Relaxed crystal structures

Hf2B3 (Cmcm), relaxed in LDA:
{"group": "Cmcm", "cell": {"a": 3.422, "b": 19.865, "c": 3.128}, "sites": [["Hf", "4c", 0, 0.0678, 0.25], ["Hf", "4c", 0, 0.7974, 0.25], ["B", "4c", 0, 0.3866, 0.25], ["B", "4c", 0, 0.4774, 0.25], ["B", "4c", 0, 0.6599, 0.25]]}
